Relaxed crystal structures

Mn5Ge (P-1), relaxed in r2SCAN:
{"group": "P-1", "cell": {"a": 4.619, "b": 4.758, "c": 4.788, "alpha": 69.94, "beta": 61.22, "gamma": 76.97}, "sites": [["Mn", "1a", 0, 0, 0], ["Mn", "2i", 0.3271, 0.9975, 0.3471], ["Mn", "2i", 0.3389, 0.4823, 0.8418], ["Ge", "1g", 0, 0.5, 0.5]]}
